Relaxed structures from a DFT study of the etch step CHF3(g) → CHF2 (on 1 Pt) + F (on 1 Pt) (CHF3 breaking its C-F bond) on bare Pt(111)

They can include metastable forms and reference structures, such as a clean host or a free molecule. Learned potentials proposed many of the starting structures, and made any amorphous part.

A slab (CF3HPt64), relaxed in r2SCAN+rVV10 with the first 32 atoms held:
69
Lattice="11.1024 0 0 -5.5512 9.615 0 0 0 25" pbc="T T F"
Pt 0 1.603 6
Pt 2.776 1.603 6
Pt 5.551 1.603 6
Pt 8.327 1.603 6
Pt -1.388 4.006 6
Pt 1.388 4.006 6
Pt 4.163 4.006 6
Pt 6.939 4.006 6
Pt -2.776 6.41 6
Pt 0 6.41 6
Pt 2.776 6.41 6
Pt 5.551 6.41 6
Pt -4.163 8.814 6
Pt -1.388 8.814 6
Pt 1.388 8.814 6
Pt 4.163 8.814 6
Pt 1.388 0.801 8.266
Pt 4.163 0.801 8.266
Pt 6.939 0.801 8.266
Pt 9.715 0.801 8.266
Pt 0 3.205 8.266
Pt 2.776 3.205 8.266
Pt 5.551 3.205 8.266
Pt 8.327 3.205 8.266
Pt -1.388 5.609 8.266
Pt 1.388 5.609 8.266
Pt 4.163 5.609 8.266
Pt 6.939 5.609 8.266
Pt -2.776 8.012 8.266
Pt 0 8.012 8.266
Pt 2.776 8.012 8.266
Pt 5.551 8.012 8.266
Pt 5.551 0 10.511
Pt 8.326 0 10.511
Pt 1.388 2.404 10.507
Pt 4.165 2.405 10.509
Pt 6.939 2.404 10.51
Pt 9.713 2.404 10.509
Pt -2.777 4.808 10.509
Pt -0.001 4.809 10.509
Pt 2.777 4.809 10.509
Pt 5.552 4.808 10.509
Pt -4.163 7.21 10.509
Pt -1.388 7.211 10.51
Pt 1.388 7.212 10.51
Pt 4.164 7.212 10.51
Pt -5.552 9.614 10.509
Pt -2.775 9.614 10.509
Pt -0.002 1.602 12.784
Pt 2.778 1.603 12.783
Pt 5.552 1.603 12.792
Pt 8.325 1.602 12.792
Pt -1.389 4.007 12.79
Pt 1.388 4.01 12.783
Pt 4.165 4.009 12.79
Pt 6.939 4.007 12.791
Pt -2.776 6.41 12.791
Pt -0.001 6.412 12.791
Pt 2.776 6.413 12.791
Pt 5.552 6.411 12.791
Pt -4.163 8.813 12.79
Pt -1.388 8.813 12.791
Pt 1.387 8.815 12.792
Pt 4.163 8.814 12.791
F 2.423 1.657 15.919
F 0.261 1.878 15.928
F 1.534 3.64 15.922
C 1.408 2.392 16.391
H 1.413 2.392 17.483

A slab (CF3HPt64), relaxed in r2SCAN+rVV10 with the first 32 atoms held:
69
Lattice="11.1024 0 0 -5.5512 9.615 0 0 0 25" pbc="T T F"
Pt 0 1.603 6
Pt 2.776 1.603 6
Pt 5.551 1.603 6
Pt 8.327 1.603 6
Pt -1.388 4.006 6
Pt 1.388 4.006 6
Pt 4.163 4.006 6
Pt 6.939 4.006 6
Pt -2.776 6.41 6
Pt 0 6.41 6
Pt 2.776 6.41 6
Pt 5.551 6.41 6
Pt -4.163 8.814 6
Pt -1.388 8.814 6
Pt 1.388 8.814 6
Pt 4.163 8.814 6
Pt 1.388 0.801 8.266
Pt 4.163 0.801 8.266
Pt 6.939 0.801 8.266
Pt 9.715 0.801 8.266
Pt 0 3.205 8.266
Pt 2.776 3.205 8.266
Pt 5.551 3.205 8.266
Pt 8.327 3.205 8.266
Pt -1.388 5.609 8.266
Pt 1.388 5.609 8.266
Pt 4.163 5.609 8.266
Pt 6.939 5.609 8.266
Pt -2.776 8.012 8.266
Pt 0 8.012 8.266
Pt 2.776 8.012 8.266
Pt 5.551 8.012 8.266
Pt 5.551 -0.001 10.51
Pt 1.387 2.402 10.508
Pt 4.163 2.403 10.51
Pt 6.938 2.403 10.51
Pt 9.714 2.403 10.509
Pt -0.001 4.808 10.508
Pt 2.775 4.806 10.509
Pt 5.551 4.808 10.509
Pt 8.325 4.808 10.509
Pt -4.164 7.211 10.51
Pt -1.389 7.211 10.509
Pt 1.388 7.211 10.509
Pt 4.165 7.212 10.508
Pt -5.552 9.614 10.51
Pt -2.776 9.614 10.51
Pt 2.776 9.614 10.51
Pt -0.003 1.601 12.791
Pt 2.774 1.6 12.789
Pt 5.55 1.6 12.79
Pt 8.325 1.599 12.791
Pt -1.393 4.004 12.787
Pt 1.386 4.003 12.785
Pt 4.164 4.003 12.788
Pt 6.938 4.004 12.79
Pt -2.778 6.408 12.791
Pt -0.004 6.411 12.785
Pt 2.777 6.41 12.788
Pt 5.55 6.409 12.79
Pt -4.165 8.812 12.79
Pt -1.389 8.814 12.792
Pt 1.386 8.815 12.792
Pt 4.161 8.813 12.791
H 2.333 5.963 15.476
F 1.183 4.384 15.926
F 0.418 6.417 15.87
C 1.505 5.67 16.13
F 1.823 5.827 17.416

A slab (CF3HPt64), relaxed in r2SCAN+rVV10 with the first 32 atoms held:
69
Lattice="11.1024 0 0 -5.5512 9.615 0 0 0 25" pbc="T T F"
Pt 0 1.603 6
Pt 2.776 1.603 6
Pt 5.551 1.603 6
Pt 8.327 1.603 6
Pt -1.388 4.006 6
Pt 1.388 4.006 6
Pt 4.163 4.006 6
Pt 6.939 4.006 6
Pt -2.776 6.41 6
Pt 0 6.41 6
Pt 2.776 6.41 6
Pt 5.551 6.41 6
Pt -4.163 8.814 6
Pt -1.388 8.814 6
Pt 1.388 8.814 6
Pt 4.163 8.814 6
Pt 1.388 0.801 8.266
Pt 4.163 0.801 8.266
Pt 6.939 0.801 8.266
Pt 9.715 0.801 8.266
Pt 0 3.205 8.266
Pt 2.776 3.205 8.266
Pt 5.551 3.205 8.266
Pt 8.327 3.205 8.266
Pt -1.388 5.609 8.266
Pt 1.388 5.609 8.266
Pt 4.163 5.609 8.266
Pt 6.939 5.609 8.266
Pt -2.776 8.012 8.266
Pt 0 8.012 8.266
Pt 2.776 8.012 8.266
Pt 5.551 8.012 8.266
Pt 5.551 -0.001 10.511
Pt 8.327 -0.001 10.51
Pt -1.388 2.402 10.509
Pt 1.388 2.402 10.509
Pt 4.164 2.403 10.51
Pt 6.939 2.403 10.51
Pt -2.776 4.808 10.509
Pt 0 4.807 10.507
Pt 2.777 4.808 10.508
Pt 5.551 4.808 10.51
Pt -4.164 7.211 10.51
Pt -1.389 7.211 10.509
Pt 1.389 7.212 10.509
Pt 4.165 7.212 10.509
Pt -5.551 9.613 10.51
Pt -2.776 9.614 10.51
Pt 0 1.6 12.79
Pt 2.777 1.6 12.791
Pt 5.552 1.601 12.792
Pt 8.326 1.601 12.791
Pt -1.39 4.004 12.786
Pt 1.39 4.003 12.783
Pt 4.165 4.005 12.79
Pt 6.938 4.005 12.791
Pt -2.777 6.409 12.791
Pt 0 6.411 12.783
Pt 2.777 6.41 12.789
Pt 5.551 6.409 12.791
Pt -4.163 8.813 12.791
Pt -1.388 8.814 12.791
Pt 1.388 8.814 12.792
Pt 4.164 8.813 12.791
F 1.355 4.446 15.912
F 0.046 6.181 15.888
F -0.801 4.18 15.962
C 0.209 4.948 16.389
H 0.231 4.981 17.48
